Computed properties of Y4Zr3TaAs4 (C2/m)

Y4Zr3TaAs4 was built from YZrAs (I4/mmm; itself a constructed crystal) by replacing 25% of the Zr by Ta in an ordered pattern.

Method
We optimised the atoms and lattice with plane-wave r2SCAN in our DFT code, keeping the symmetry. For comparison we relaxed it with PBEsol (our DFT code) and the machine-learned potential PET-OMat-S.

Computing times, on virtual CPUs of a shared AMD EPYC server
Method | k-points | One run
r2SCAN (our DFT code) | 5×5×5 | 1.7 min on 1 CPU
PBEsol (our DFT code) | 5×5×5 | 64 s on 1 CPU
LAK (VASP) | 5×5×5 | not given
PET-OMat-S | n/a | under 1 s on 1 CPU
One run is the wall time to compute the 12-atom cell from scratch, at fixed geometry with those k-points, plus any analysis of its bands, orbitals and charges, which differs between methods.

The density of states is a broadened average over interpolated bands, and can be 20% or more from the value at the Fermi level itself.

Properties
Formation energy (eV/atom): r2SCAN gives −1.089, PBEsol gives −1.026, PET-OMat-S gives −0.959
Volume per atom (Å³): r2SCAN gives 21.70, PBEsol gives 20.95, PET-OMat-S gives 21.81
Bulk modulus (GPa): PBEsol gives 106, PET-OMat-S gives 94
Density of states within 0.4 eV of E_F (states/eV per atom): r2SCAN gives 0.76, PBEsol gives 0.76
Shear modulus (GPa): PBEsol gives 57, PET-OMat-S gives 50

It has no band gap in r2SCAN, and the states at the Fermi level are mainly Y d and Zr d.

Stability
At 0 K, r2SCAN finds no imaginary vibration at the zone centre. Its r2SCAN energy of mixing from YZrAs and YTaAs in the I4/mmm structure is +12 meV/atom.

Structure
The crystal is monoclinic (C2/m). Its primitive cell in fractional coordinates:
a, b, c = 5.74, 5.737, 8.413 Å; α, β, γ = 109.93°, 89.53°, 91.38°
As 0.996 0.3657 0.739
As 0.504 0.8734 0.739
As 0.504 0.1343 0.261
As 0.996 0.6266 0.261
Y 0.9999 0.1779 0.3547
Y 0.5001 0.6769 0.3547
Y 0.5001 0.3221 0.6453
Y 0.9999 0.8231 0.6453
Ta 0.75 0.25 0
Zr 0.25 0.75 0
Zr 0.25 0.25 0
Zr 0.75 0.75 0